Relaxed structures from a DFT study of these cases:
- WF6 adsorbed on TiN(111), with a full layer of O in the places of the next N, and H on one O in three
- the reaction O-H* + WF6 → O-WF5* + HF on TiN(111), with a full layer of O in the places of the next N, and H on one O in three

They can include metastable forms and reference structures, such as a clean host or a free molecule. Learned potentials proposed many of the starting structures, and made any amorphous part.

A slab (F6H4N36O24Ti48W), relaxed in r2SCAN+rVV10 with the first 48 atoms held:
119
Lattice="10.3475 0 0 -5.1737 8.9612 0 0 0 27.5" pbc="T T F"
O 1.725 0 6
O 6.898 0 6
O -0.862 1.494 6
O 4.312 1.494 6
O 1.725 2.987 6
O 6.898 2.987 6
O -0.862 4.481 6
O 4.312 4.481 6
O -3.449 5.974 6
O 1.725 5.974 6
O -0.862 7.468 6
O 4.312 7.468 6
Ti 3.449 0 6.95
Ti 8.623 0 6.95
Ti 0.862 1.494 6.95
Ti 6.036 1.494 6.95
Ti -1.725 2.987 6.95
Ti 3.449 2.987 6.95
Ti 0.862 4.481 6.95
Ti 6.036 4.481 6.95
Ti -1.725 5.974 6.95
Ti 3.449 5.974 6.95
Ti -4.312 7.468 6.95
Ti 0.862 7.468 6.95
N 0 0 8.17
N 5.174 0 8.17
N 2.587 1.494 8.17
N 7.761 1.494 8.17
N 0 2.987 8.17
N 5.174 2.987 8.17
N -2.587 4.481 8.17
N 2.587 4.481 8.17
N 0 5.974 8.17
N 5.174 5.974 8.17
N -2.587 7.468 8.17
N 2.587 7.468 8.17
Ti 1.725 0 9.389
Ti 6.898 0 9.389
Ti -0.862 1.494 9.389
Ti 4.312 1.494 9.389
Ti 1.725 2.987 9.389
Ti 6.898 2.987 9.389
Ti -0.862 4.481 9.389
Ti 4.312 4.481 9.389
Ti -3.449 5.974 9.389
Ti 1.725 5.974 9.389
Ti -0.862 7.468 9.389
Ti 4.312 7.468 9.389
N 0.861 1.498 10.612
N 6.034 1.495 10.614
N -1.72 2.986 10.612
N 3.453 2.987 10.612
N 0.859 4.477 10.612
N 6.034 4.475 10.61
N -1.727 5.978 10.611
N 3.446 5.978 10.61
N -4.306 7.468 10.611
N 0.865 7.468 10.613
N -1.725 8.958 10.613
N 3.446 8.957 10.611
Ti 0.001 -0.001 11.828
Ti 2.586 1.493 11.835
Ti 7.761 1.491 11.834
Ti 0 2.987 11.847
Ti 5.175 2.986 11.847
Ti 2.584 4.48 11.828
Ti 7.761 4.477 11.827
Ti -0.003 5.973 11.835
Ti 5.173 5.973 11.821
Ti -2.586 7.469 11.847
Ti 2.585 7.469 11.847
Ti 0 8.96 11.84
N -0.857 1.502 13.067
N 4.317 1.501 13.073
N 1.712 2.987 13.066
N 6.886 2.984 13.065
N -0.857 4.469 13.067
N 4.316 4.468 13.059
N -3.442 5.982 13.059
N 1.727 5.985 13.065
N -0.874 7.467 13.073
N 4.298 7.469 13.059
N -3.442 8.95 13.065
N 1.729 8.951 13.073
Ti 6.073 4.545 14.244
Ti 3.486 5.907 14.242
Ti 5.959 7.468 14.242
Ti 3.485 0.062 14.267
Ti 8.656 0.066 14.257
Ti 0.897 1.422 14.25
Ti 6.072 1.428 14.266
Ti 3.373 2.982 14.256
Ti 8.543 2.992 14.25
Ti 0.906 4.545 14.252
Ti -1.685 5.909 14.256
Ti 0.788 7.465 14.265
O 5.173 5.972 15.237
O 2.582 1.495 15.259
O 7.764 1.493 15.259
O 2.589 4.482 15.255
O 7.755 4.48 15.256
O -0.001 5.967 15.259
O -0.002 8.96 15.263
O 5.173 8.955 15.255
O 0 2.985 15.382
O 5.172 2.996 15.371
O -2.596 7.459 15.372
O 2.595 7.462 15.372
H 0 2.984 16.346
H 5.175 3.14 16.331
H -2.722 7.388 16.332
H 2.717 7.385 16.331
F 5.203 4.425 17.739
F 3.821 6.705 17.738
F -3.86 6.763 17.739
W 5.171 5.964 18.821
F 3.869 5.176 19.864
F 6.506 5.23 19.861
F 5.138 7.487 19.863

A slab (F6H4N36O24Ti48W), relaxed in r2SCAN+rVV10 with the first 48 atoms held:
119
Lattice="10.3475 0 0 -5.1737 8.9612 0 0 0 27.5" pbc="T T F"
O 1.725 0 6
O 6.898 0 6
O -0.862 1.494 6
O 4.312 1.494 6
O 1.725 2.987 6
O 6.898 2.987 6
O -0.862 4.481 6
O 4.312 4.481 6
O -3.449 5.974 6
O 1.725 5.974 6
O -0.862 7.468 6
O 4.312 7.468 6
Ti 3.449 0 6.95
Ti 8.623 0 6.95
Ti 0.862 1.494 6.95
Ti 6.036 1.494 6.95
Ti -1.725 2.987 6.95
Ti 3.449 2.987 6.95
Ti 0.862 4.481 6.95
Ti 6.036 4.481 6.95
Ti -1.725 5.974 6.95
Ti 3.449 5.974 6.95
Ti -4.312 7.468 6.95
Ti 0.862 7.468 6.95
N 0 0 8.17
N 5.174 0 8.17
N 2.587 1.494 8.17
N 7.761 1.494 8.17
N 0 2.987 8.17
N 5.174 2.987 8.17
N -2.587 4.481 8.17
N 2.587 4.481 8.17
N 0 5.974 8.17
N 5.174 5.974 8.17
N -2.587 7.468 8.17
N 2.587 7.468 8.17
Ti 1.725 0 9.389
Ti 6.898 0 9.389
Ti -0.862 1.494 9.389
Ti 4.312 1.494 9.389
Ti 1.725 2.987 9.389
Ti 6.898 2.987 9.389
Ti -0.862 4.481 9.389
Ti 4.312 4.481 9.389
Ti -3.449 5.974 9.389
Ti 1.725 5.974 9.389
Ti -0.862 7.468 9.389
Ti 4.312 7.468 9.389
N 0.86 1.498 10.611
N 6.033 1.497 10.612
N -1.719 2.988 10.611
N 3.452 2.987 10.612
N 0.861 4.477 10.614
N 6.033 4.477 10.61
N -1.726 5.977 10.611
N 3.447 5.977 10.614
N -4.308 7.466 10.612
N 0.866 7.467 10.612
N -1.727 8.958 10.612
N 3.447 8.955 10.609
Ti 2.584 1.494 11.834
Ti 7.761 1.492 11.823
Ti 0.002 2.989 11.849
Ti 5.172 2.988 11.847
Ti 2.587 4.479 11.84
Ti 7.76 4.479 11.829
Ti -0.001 5.974 11.832
Ti 5.174 5.972 11.835
Ti -2.587 7.467 11.846
Ti 2.589 7.466 11.847
Ti -0.002 8.96 11.828
Ti 5.174 8.958 11.827
N -0.854 1.501 13.059
N 4.314 1.505 13.065
N 1.714 2.988 13.073
N 6.885 2.986 13.059
N -0.855 4.47 13.065
N 4.316 4.47 13.074
N -3.443 5.982 13.067
N 1.73 5.981 13.071
N -0.876 7.466 13.067
N 4.299 7.464 13.066
N -3.444 8.949 13.065
N 1.729 8.949 13.059
Ti 8.661 0.063 14.243
Ti 6.074 1.427 14.242
Ti 8.547 2.985 14.242
Ti 3.492 0.067 14.253
Ti 0.901 1.429 14.254
Ti 3.375 2.987 14.265
Ti 0.899 4.542 14.265
Ti 6.071 4.545 14.256
Ti -1.69 5.901 14.252
Ti 3.486 5.909 14.267
Ti 0.785 7.462 14.255
Ti 5.957 7.47 14.252
O 7.76 1.49 15.237
O 5.175 0 15.255
O 10.341 0 15.255
O 2.586 1.485 15.259
O 2.585 4.479 15.263
O 7.761 4.474 15.256
O -0.005 5.975 15.259
O 5.178 5.974 15.26
O -0.01 2.979 15.371
O 5.183 2.981 15.371
O -2.587 7.466 15.382
O 2.584 7.478 15.372
H -0.136 2.909 16.331
H 5.307 2.903 16.331
H -2.585 7.469 16.346
H 2.584 7.624 16.331
F 6.403 2.22 17.737
F -1.279 2.305 17.737
F 2.636 8.914 17.735
W 7.76 1.492 18.817
F 6.466 0.691 19.859
F 9.104 0.774 19.857
F 7.711 3.015 19.857

A slab (F6H4N36O24Ti48W), relaxed in r2SCAN+rVV10 with the first 48 atoms held:
119
Lattice="10.3475 0 0 -5.1737 8.9612 0 0 0 27.5" pbc="T T F"
O 1.725 0 6
O 6.898 0 6
O -0.862 1.494 6
O 4.312 1.494 6
O 1.725 2.987 6
O 6.898 2.987 6
O -0.862 4.481 6
O 4.312 4.481 6
O -3.449 5.974 6
O 1.725 5.974 6
O -0.862 7.468 6
O 4.312 7.468 6
Ti 3.449 0 6.95
Ti 8.623 0 6.95
Ti 0.862 1.494 6.95
Ti 6.036 1.494 6.95
Ti -1.725 2.987 6.95
Ti 3.449 2.987 6.95
Ti 0.862 4.481 6.95
Ti 6.036 4.481 6.95
Ti -1.725 5.974 6.95
Ti 3.449 5.974 6.95
Ti -4.312 7.468 6.95
Ti 0.862 7.468 6.95
N 0 0 8.17
N 5.174 0 8.17
N 2.587 1.494 8.17
N 7.761 1.494 8.17
N 0 2.987 8.17
N 5.174 2.987 8.17
N -2.587 4.481 8.17
N 2.587 4.481 8.17
N 0 5.974 8.17
N 5.174 5.974 8.17
N -2.587 7.468 8.17
N 2.587 7.468 8.17
Ti 1.725 0 9.389
Ti 6.898 0 9.389
Ti -0.862 1.494 9.389
Ti 4.312 1.494 9.389
Ti 1.725 2.987 9.389
Ti 6.898 2.987 9.389
Ti -0.862 4.481 9.389
Ti 4.312 4.481 9.389
Ti -3.449 5.974 9.389
Ti 1.725 5.974 9.389
Ti -0.862 7.468 9.389
Ti 4.312 7.468 9.389
N 0.861 1.488 10.617
N 6.036 1.502 10.617
N -1.709 2.97 10.601
N 3.465 3.005 10.601
N 0.863 4.473 10.617
N 6.035 4.487 10.618
N -1.733 5.978 10.611
N 3.453 5.983 10.617
N -4.306 7.466 10.61
N 0.847 7.467 10.593
N -1.734 8.957 10.611
N 3.452 8.954 10.617
Ti 2.615 1.535 11.789
Ti 7.779 1.481 11.84
Ti -2.56 4.438 11.793
Ti 2.606 4.495 11.834
Ti -0.012 5.976 11.822
Ti 2.528 7.468 11.813
Ti -0.015 8.96 11.815
Ti 0.007 2.963 11.862
Ti 5.179 3.013 11.862
Ti 5.191 6.02 11.881
Ti -2.63 7.465 11.892
Ti 5.19 8.914 11.876
N 1.756 0.03 13.025
N -3.425 5.947 13.033
N -0.875 7.468 13.048
N 4.247 7.465 13.019
N -0.849 1.494 13.076
N 4.314 1.508 13.063
N 1.716 2.984 13.072
N 6.889 2.99 13.072
N -0.863 4.466 13.065
N 4.319 4.474 13.07
N 1.726 5.987 13.062
N 1.73 8.945 13.065
Ti 8.718 0.01 14.226
Ti 3.444 0.056 14.201
Ti 0.899 1.358 14.229
Ti 6.081 4.585 14.213
Ti -1.734 5.918 14.199
Ti 3.512 5.956 14.207
Ti 6.076 1.409 14.256
Ti 3.346 2.988 14.276
Ti 8.525 2.986 14.28
Ti 0.896 4.564 14.256
Ti 0.772 7.471 14.258
O 2.592 1.487 15.25
O 7.76 1.477 15.237
O -2.581 4.485 15.249
O 2.583 4.489 15.24
O -0.023 5.982 15.248
O -0.018 8.955 15.248
O -5.154 8.95 15.342
O 0.003 2.981 15.362
O 5.174 2.989 15.363
O 5.153 5.954 15.395
O 2.565 7.467 15.35
O -2.528 7.499 15.503
H 0.024 2.969 16.326
H 5.19 3.001 16.327
H -1.954 7.434 16.284
Ti 5.881 7.404 16.254
H 2.664 7.48 16.314
F 4.124 7.593 17.454
F -3.385 6.186 17.58
F -3.869 8.636 17.905
W 5.598 7.086 18.753
F 4.769 5.474 18.953
F 4.671 8.274 19.834
F -3.344 7.003 19.964

A slab (F6H4N36O24Ti48W), relaxed in r2SCAN+rVV10 with the first 48 atoms held:
119
Lattice="10.3475 0 0 -5.1737 8.9612 0 0 0 27.5" pbc="T T F"
O 1.725 0 6
O 6.898 0 6
O -0.862 1.494 6
O 4.312 1.494 6
O 1.725 2.987 6
O 6.898 2.987 6
O -0.862 4.481 6
O 4.312 4.481 6
O -3.449 5.974 6
O 1.725 5.974 6
O -0.862 7.468 6
O 4.312 7.468 6
Ti 3.449 0 6.95
Ti 8.623 0 6.95
Ti 0.862 1.494 6.95
Ti 6.036 1.494 6.95
Ti -1.725 2.987 6.95
Ti 3.449 2.987 6.95
Ti 0.862 4.481 6.95
Ti 6.036 4.481 6.95
Ti -1.725 5.974 6.95
Ti 3.449 5.974 6.95
Ti -4.312 7.468 6.95
Ti 0.862 7.468 6.95
N 0 0 8.17
N 5.174 0 8.17
N 2.587 1.494 8.17
N 7.761 1.494 8.17
N 0 2.987 8.17
N 5.174 2.987 8.17
N -2.587 4.481 8.17
N 2.587 4.481 8.17
N 0 5.974 8.17
N 5.174 5.974 8.17
N -2.587 7.468 8.17
N 2.587 7.468 8.17
Ti 1.725 0 9.389
Ti 6.898 0 9.389
Ti -0.862 1.494 9.389
Ti 4.312 1.494 9.389
Ti 1.725 2.987 9.389
Ti 6.898 2.987 9.389
Ti -0.862 4.481 9.389
Ti 4.312 4.481 9.389
Ti -3.449 5.974 9.389
Ti 1.725 5.974 9.389
Ti -0.862 7.468 9.389
Ti 4.312 7.468 9.389
N 0.855 1.495 10.617
N 6.042 1.492 10.617
N -1.719 2.98 10.616
N 3.456 2.983 10.618
N 0.87 4.493 10.594
N 6.044 4.458 10.601
N -1.731 5.978 10.618
N 3.451 5.985 10.611
N 0.869 7.474 10.612
N 6.032 7.472 10.617
N -1.747 8.957 10.601
N 3.445 8.957 10.61
Ti 2.566 1.485 11.839
Ti 0.029 3.039 11.814
Ti 2.593 4.493 11.816
Ti 7.764 4.456 11.834
Ti 5.197 5.928 11.79
Ti 0.006 5.984 11.82
Ti -0.05 8.96 11.793
Ti 10.298 0.008 11.877
Ti 7.791 1.455 11.881
Ti 5.195 2.972 11.863
Ti -2.611 7.477 11.863
Ti 2.607 7.507 11.894
N -0.833 1.549 13.019
N 1.731 5.983 13.048
N 4.322 7.424 13.025
N 1.689 8.953 13.034
N 4.318 1.5 13.072
N 1.707 2.991 13.065
N 6.89 2.982 13.072
N -0.851 4.472 13.063
N 4.323 4.471 13.063
N -3.447 5.983 13.072
N -0.874 7.475 13.064
N -3.455 8.949 13.077
Ti 0.824 1.406 14.224
Ti 6.105 1.402 14.213
Ti 8.575 2.941 14.207
Ti 3.503 5.95 14.201
Ti 0.818 7.504 14.198
Ti 5.9 7.503 14.23
Ti 3.497 0.086 14.282
Ti 3.357 2.995 14.255
Ti 0.91 4.558 14.259
Ti 6.089 4.569 14.277
Ti -1.669 5.902 14.256
O 2.573 1.5 15.238
O -2.578 4.478 15.241
O 2.59 4.498 15.248
O 0.017 5.988 15.248
O 0 8.952 15.25
O 0.01 3.005 15.35
O 5.165 5.972 15.252
O 5.154 8.949 15.343
O 7.754 1.52 15.396
O 5.175 2.985 15.363
O -2.594 7.468 15.362
O 2.584 7.399 15.502
Ti 8.646 0.165 16.254
H -0.026 2.914 16.314
H 5.176 2.964 16.327
H 2.241 6.933 16.283
H -2.614 7.453 16.326
F -0.66 1.59 17.457
F 1.878 8.798 17.582
F 4.243 7.984 17.9
W 8.519 0.559 18.755
F 7.54 2.083 18.973
F -0.336 0.768 19.835
F 2.57 8.34 19.96

A slab (F6H4N36O24Ti48W), relaxed in r2SCAN+rVV10 with the first 48 atoms held:
119
Lattice="10.3475 0 0 -5.1737 8.9612 0 0 0 27.5" pbc="T T F"
O 1.725 0 6
O 6.898 0 6
O -0.862 1.494 6
O 4.312 1.494 6
O 1.725 2.987 6
O 6.898 2.987 6
O -0.862 4.481 6
O 4.312 4.481 6
O -3.449 5.974 6
O 1.725 5.974 6
O -0.862 7.468 6
O 4.312 7.468 6
Ti 3.449 0 6.95
Ti 8.623 0 6.95
Ti 0.862 1.494 6.95
Ti 6.036 1.494 6.95
Ti -1.725 2.987 6.95
Ti 3.449 2.987 6.95
Ti 0.862 4.481 6.95
Ti 6.036 4.481 6.95
Ti -1.725 5.974 6.95
Ti 3.449 5.974 6.95
Ti -4.312 7.468 6.95
Ti 0.862 7.468 6.95
N 0 0 8.17
N 5.174 0 8.17
N 2.587 1.494 8.17
N 7.761 1.494 8.17
N 0 2.987 8.17
N 5.174 2.987 8.17
N -2.587 4.481 8.17
N 2.587 4.481 8.17
N 0 5.974 8.17
N 5.174 5.974 8.17
N -2.587 7.468 8.17
N 2.587 7.468 8.17
Ti 1.725 0 9.389
Ti 6.898 0 9.389
Ti -0.862 1.494 9.389
Ti 4.312 1.494 9.389
Ti 1.725 2.987 9.389
Ti 6.898 2.987 9.389
Ti -0.862 4.481 9.389
Ti 4.312 4.481 9.389
Ti -3.449 5.974 9.389
Ti 1.725 5.974 9.389
Ti -0.862 7.468 9.389
Ti 4.312 7.468 9.389
N 0.862 1.488 10.619
N 6.036 1.501 10.618
N -1.709 2.97 10.6
N 3.464 3.002 10.601
N 0.862 4.472 10.618
N 6.034 4.486 10.618
N -1.731 5.979 10.612
N 3.451 5.981 10.618
N -4.306 7.468 10.611
N 0.847 7.468 10.593
N -1.731 8.958 10.612
N 3.452 8.955 10.618
Ti 2.612 1.533 11.796
Ti 7.778 1.487 11.846
Ti -2.561 4.439 11.793
Ti 2.602 4.486 11.84
Ti -0.009 5.979 11.826
Ti 2.531 7.47 11.814
Ti -0.01 8.958 11.826
Ti 0.004 2.962 11.863
Ti 5.178 3.011 11.861
Ti 5.19 6.023 11.877
Ti -2.63 7.468 11.894
Ti 5.189 8.913 11.881
N 1.751 0.025 13.035
N -3.422 5.948 13.029
N 4.251 7.469 13.021
N -0.854 1.498 13.073
N 4.314 1.51 13.069
N 1.717 2.984 13.073
N 6.891 2.987 13.07
N -0.861 4.464 13.065
N 4.317 4.472 13.067
N 1.723 5.99 13.062
N -0.875 7.468 13.052
N 1.726 8.946 13.068
Ti 8.678 0.018 14.201
Ti 3.451 0.063 14.196
Ti 0.917 1.403 14.199
Ti 6.093 4.564 14.189
Ti -1.725 5.91 14.191
Ti 3.495 5.954 14.188
Ti 6.073 1.415 14.263
Ti 3.352 2.99 14.291
Ti 8.525 2.984 14.286
Ti 0.899 4.56 14.256
Ti 0.766 7.467 14.265
O 2.591 4.491 15.249
O 2.592 1.484 15.262
O 7.767 1.482 15.251
O -2.585 4.491 15.259
O -0.021 5.98 15.257
O -0.02 8.952 15.259
O 0.001 2.979 15.371
O 5.176 3.006 15.373
O 5.176 5.999 15.352
O 2.577 7.464 15.369
O 5.181 8.934 15.397
O -2.54 7.473 15.536
Ti 5.87 7.447 16.132
H 0.02 2.986 16.334
H 5.205 3.061 16.336
H -1.959 7.45 16.313
H 2.627 7.452 16.333
F 4.415 7.391 17.555
F -3.581 7.212 17.902
F 5.4 5.092 18.225
W 5.293 6.628 19.265
F 5.372 8.403 19.724
F 3.803 5.921 20.122
F 6.277 6.193 20.783

A slab (F6H4N36O24Ti48W), relaxed in r2SCAN+rVV10 with the first 48 atoms held:
119
Lattice="10.3475 0 0 -5.1737 8.9612 0 0 0 27.5" pbc="T T F"
O 1.725 0 6
O 6.898 0 6
O -0.862 1.494 6
O 4.312 1.494 6
O 1.725 2.987 6
O 6.898 2.987 6
O -0.862 4.481 6
O 4.312 4.481 6
O -3.449 5.974 6
O 1.725 5.974 6
O -0.862 7.468 6
O 4.312 7.468 6
Ti 3.449 0 6.95
Ti 8.623 0 6.95
Ti 0.862 1.494 6.95
Ti 6.036 1.494 6.95
Ti -1.725 2.987 6.95
Ti 3.449 2.987 6.95
Ti 0.862 4.481 6.95
Ti 6.036 4.481 6.95
Ti -1.725 5.974 6.95
Ti 3.449 5.974 6.95
Ti -4.312 7.468 6.95
Ti 0.862 7.468 6.95
N 0 0 8.17
N 5.174 0 8.17
N 2.587 1.494 8.17
N 7.761 1.494 8.17
N 0 2.987 8.17
N 5.174 2.987 8.17
N -2.587 4.481 8.17
N 2.587 4.481 8.17
N 0 5.974 8.17
N 5.174 5.974 8.17
N -2.587 7.468 8.17
N 2.587 7.468 8.17
Ti 1.725 0 9.389
Ti 6.898 0 9.389
Ti -0.862 1.494 9.389
Ti 4.312 1.494 9.389
Ti 1.725 2.987 9.389
Ti 6.898 2.987 9.389
Ti -0.862 4.481 9.389
Ti 4.312 4.481 9.389
Ti -3.449 5.974 9.389
Ti 1.725 5.974 9.389
Ti -0.862 7.468 9.389
Ti 4.312 7.468 9.389
N 0.864 1.496 10.613
N 6.032 1.494 10.615
N -1.723 2.983 10.613
N 3.452 2.988 10.611
N 0.859 4.479 10.613
N 6.031 4.475 10.611
N -1.729 5.975 10.611
N 3.446 5.981 10.613
N -4.305 7.467 10.614
N 0.866 7.471 10.613
N -1.723 8.957 10.614
N 3.45 8.957 10.611
Ti 2.596 1.489 11.839
Ti 7.753 1.482 11.84
Ti -0.001 2.987 11.835
Ti 2.588 4.479 11.825
Ti 7.759 4.48 11.824
Ti -0.006 5.982 11.836
Ti 5.173 5.972 11.832
Ti 0.001 8.959 11.83
Ti 5.173 8.959 11.83
Ti 5.17 2.98 11.854
Ti -2.578 7.471 11.857
Ti 2.582 7.476 11.856
N -0.856 1.501 13.066
N 4.316 1.498 13.068
N 1.711 2.989 13.062
N 6.885 2.989 13.06
N -0.857 4.467 13.06
N 4.317 4.47 13.068
N -3.447 5.981 13.069
N 1.731 5.981 13.057
N -0.872 7.471 13.069
N 4.3 7.469 13.072
N -3.446 8.948 13.065
N 1.729 8.95 13.072
Ti 3.453 0.051 14.238
Ti 6.075 1.463 14.228
Ti 8.546 2.983 14.249
Ti 0.816 7.442 14.225
Ti 8.66 0.062 14.272
Ti 0.908 1.429 14.254
Ti 3.378 2.997 14.258
Ti 6.069 4.539 14.27
Ti 0.894 4.551 14.254
Ti -1.694 5.908 14.252
Ti 3.488 5.915 14.261
Ti 5.965 7.466 14.271
O 2.583 1.51 15.229
O 7.766 1.502 15.229
O -2.585 4.477 15.248
O 2.579 4.481 15.247
O -0.007 5.961 15.228
O 0 0.006 15.251
O 5.168 2.99 15.349
O 5.173 5.97 15.253
O -0.001 2.988 15.377
O -2.595 7.461 15.357
O 2.597 7.461 15.358
O -0.006 8.945 15.52
H 5.18 2.783 16.319
H -0.003 2.989 16.343
H -2.398 7.449 16.32
H 2.406 7.436 16.321
F 6.994 0.439 17.501
F 3.407 0.505 17.528
F -1.135 7.309 17.46
F 1.114 7.27 17.465
W 0.016 8.857 17.526
F 5.228 1.845 17.594
F 0.02 8.8 19.356

A slab (F6H4N36O24Ti48W, net moment 0.5 μB), relaxed in r2SCAN+rVV10 with the first 48 atoms held:
119
Lattice="10.3475 0 0 -5.1737 8.9612 0 0 0 27.5" pbc="T T F"
O 1.725 0 6
O 6.898 0 6
O -0.862 1.494 6
O 4.312 1.494 6
O 1.725 2.987 6
O 6.898 2.987 6
O -0.862 4.481 6
O 4.312 4.481 6
O -3.449 5.974 6
O 1.725 5.974 6
O -0.862 7.468 6
O 4.312 7.468 6
Ti 3.449 0 6.95
Ti 8.623 0 6.95
Ti 0.862 1.494 6.95
Ti 6.036 1.494 6.95
Ti -1.725 2.987 6.95
Ti 3.449 2.987 6.95
Ti 0.862 4.481 6.95
Ti 6.036 4.481 6.95
Ti -1.725 5.974 6.95
Ti 3.449 5.974 6.95
Ti -4.312 7.468 6.95
Ti 0.862 7.468 6.95
N 0 0 8.17
N 5.174 0 8.17
N 2.587 1.494 8.17
N 7.761 1.494 8.17
N 0 2.987 8.17
N 5.174 2.987 8.17
N -2.587 4.481 8.17
N 2.587 4.481 8.17
N 0 5.974 8.17
N 5.174 5.974 8.17
N -2.587 7.468 8.17
N 2.587 7.468 8.17
Ti 1.725 0 9.389
Ti 6.898 0 9.389
Ti -0.862 1.494 9.389
Ti 4.312 1.494 9.389
Ti 1.725 2.987 9.389
Ti 6.898 2.987 9.389
Ti -0.862 4.481 9.389
Ti 4.312 4.481 9.389
Ti -3.449 5.974 9.389
Ti 1.725 5.974 9.389
Ti -0.862 7.468 9.389
Ti 4.312 7.468 9.389
N 0.862 1.498 10.611
N 6.034 1.495 10.614
N -1.72 2.985 10.612
N 3.453 2.986 10.612
N 0.858 4.477 10.612
N 6.035 4.475 10.609
N -1.726 5.978 10.611
N 3.445 5.978 10.61
N -4.306 7.468 10.611
N 0.864 7.468 10.614
N -1.725 8.958 10.613
N 3.446 8.957 10.611
Ti 0.001 0 11.827
Ti 5.174 -0.001 11.841
Ti 2.586 1.493 11.835
Ti 7.76 1.491 11.834
Ti 0.001 2.987 11.847
Ti 5.175 2.986 11.846
Ti -2.585 4.477 11.826
Ti 2.584 4.48 11.828
Ti -0.003 5.973 11.835
Ti 5.173 5.973 11.819
Ti -2.586 7.469 11.846
Ti 2.586 7.468 11.846
N -0.857 1.502 13.067
N 4.317 1.501 13.074
N 1.713 2.987 13.066
N 6.886 2.984 13.065
N -0.857 4.468 13.066
N 4.316 4.467 13.058
N -3.442 5.982 13.057
N 1.727 5.985 13.065
N -0.874 7.468 13.074
N 4.299 7.469 13.057
N -3.441 8.95 13.065
N 1.729 8.95 13.073
Ti 6.073 4.544 14.243
Ti 3.485 5.908 14.241
Ti 5.96 7.468 14.242
Ti 3.484 0.062 14.271
Ti 8.656 0.064 14.258
Ti 0.898 1.423 14.251
Ti 6.073 1.429 14.269
Ti 3.375 2.983 14.257
Ti 8.544 2.99 14.25
Ti 0.905 4.544 14.252
Ti -1.686 5.91 14.257
Ti 0.789 7.465 14.269
O 5.173 5.972 15.229
O 2.581 1.495 15.258
O 7.765 1.494 15.258
O 2.59 4.482 15.252
O 7.755 4.48 15.252
O -0.001 5.966 15.257
O -0.002 8.96 15.262
O 5.173 8.954 15.252
O 0 2.985 15.382
O 5.172 2.999 15.37
O -2.599 7.457 15.37
O 2.598 7.461 15.37
H -0.001 2.983 16.347
H 5.174 3.17 16.328
H -2.751 7.37 16.327
H 2.746 7.371 16.328
F 5.201 4.41 17.694
F 3.811 6.731 17.694
F -3.825 6.776 17.693
W 5.178 5.973 18.762
F 3.853 5.18 19.776
F 6.528 5.219 19.772
F 5.154 7.518 19.772

A slab (F5H3N36O24Ti48W, net moment 0.7 μB), relaxed in r2SCAN+rVV10 with the first 48 atoms held:
117
Lattice="10.3475 0 0 -5.1737 8.9612 0 0 0 27.5" pbc="T T F"
O 1.725 0 6
O 6.898 0 6
O -0.862 1.494 6
O 4.312 1.494 6
O 1.725 2.987 6
O 6.898 2.987 6
O -0.862 4.481 6
O 4.312 4.481 6
O -3.449 5.974 6
O 1.725 5.974 6
O -0.862 7.468 6
O 4.312 7.468 6
Ti 3.449 0 6.95
Ti 8.623 0 6.95
Ti 0.862 1.494 6.95
Ti 6.036 1.494 6.95
Ti -1.725 2.987 6.95
Ti 3.449 2.987 6.95
Ti 0.862 4.481 6.95
Ti 6.036 4.481 6.95
Ti -1.725 5.974 6.95
Ti 3.449 5.974 6.95
Ti -4.312 7.468 6.95
Ti 0.862 7.468 6.95
N 0 0 8.17
N 5.174 0 8.17
N 2.587 1.494 8.17
N 7.761 1.494 8.17
N 0 2.987 8.17
N 5.174 2.987 8.17
N -2.587 4.481 8.17
N 2.587 4.481 8.17
N 0 5.974 8.17
N 5.174 5.974 8.17
N -2.587 7.468 8.17
N 2.587 7.468 8.17
Ti 1.725 0 9.389
Ti 6.898 0 9.389
Ti -0.862 1.494 9.389
Ti 4.312 1.494 9.389
Ti 1.725 2.987 9.389
Ti 6.898 2.987 9.389
Ti -0.862 4.481 9.389
Ti 4.312 4.481 9.389
Ti -3.449 5.974 9.389
Ti 1.725 5.974 9.389
Ti -0.862 7.468 9.389
Ti 4.312 7.468 9.389
N 3.453 0.002 10.612
N 0.862 1.498 10.614
N 6.033 1.493 10.613
N 3.45 2.988 10.61
N 8.618 2.984 10.611
N 0.856 4.48 10.613
N 6.033 4.476 10.612
N -1.728 5.977 10.612
N 3.448 5.975 10.615
N -4.303 7.469 10.612
N 0.867 7.468 10.613
N 3.448 8.955 10.609
Ti 2.589 1.492 11.832
Ti 7.758 1.481 11.836
Ti -0.016 2.991 11.828
Ti -2.584 4.484 11.826
Ti 2.575 4.472 11.816
Ti -0.003 5.983 11.847
Ti 5.178 5.983 11.819
Ti -2.571 7.484 11.844
Ti 0.003 8.949 11.824
Ti 5.171 8.957 11.831
Ti 5.168 2.981 11.852
Ti 2.586 7.465 11.852
N 6.892 0.001 13.074
N -0.851 1.504 13.059
N 4.312 1.499 13.064
N 1.73 2.989 13.07
N 6.889 2.995 13.056
N -0.852 4.465 13.064
N 4.313 4.469 13.063
N 1.729 5.986 13.062
N 6.893 5.967 13.068
N -0.876 7.469 13.065
N 4.298 7.468 13.064
N -3.446 8.944 13.057
Ti 3.459 0.045 14.221
Ti 0.904 1.429 14.238
Ti 8.554 2.979 14.248
Ti -1.69 5.912 14.241
Ti 3.488 5.914 14.241
Ti 0.804 7.469 14.233
Ti 8.666 0.059 14.253
Ti 6.064 1.51 14.267
Ti 3.439 2.987 14.35
Ti 6.046 4.471 14.342
Ti 0.895 4.559 14.253
Ti 5.961 7.456 14.256
O 0.005 -0.001 15.244
O 2.577 1.497 15.236
O 7.776 1.483 15.233
O 5.163 2.987 15.24
O -2.588 4.482 15.247
O 2.582 4.472 15.25
O -0.006 5.976 15.25
O 5.18 5.963 15.246
O -2.6 7.457 15.34
O 2.601 7.459 15.346
O 0.002 2.986 15.376
O 5.177 0.01 15.508
H 0.003 2.981 16.341
H -2.427 7.485 16.304
H 2.436 7.463 16.308
W 5.158 0.176 17.531
F 1.27 7.738 17.538
F 3.92 1.541 17.552
F 6.474 1.474 17.574
F -1.393 7.813 17.556
F 5.165 0.028 19.384
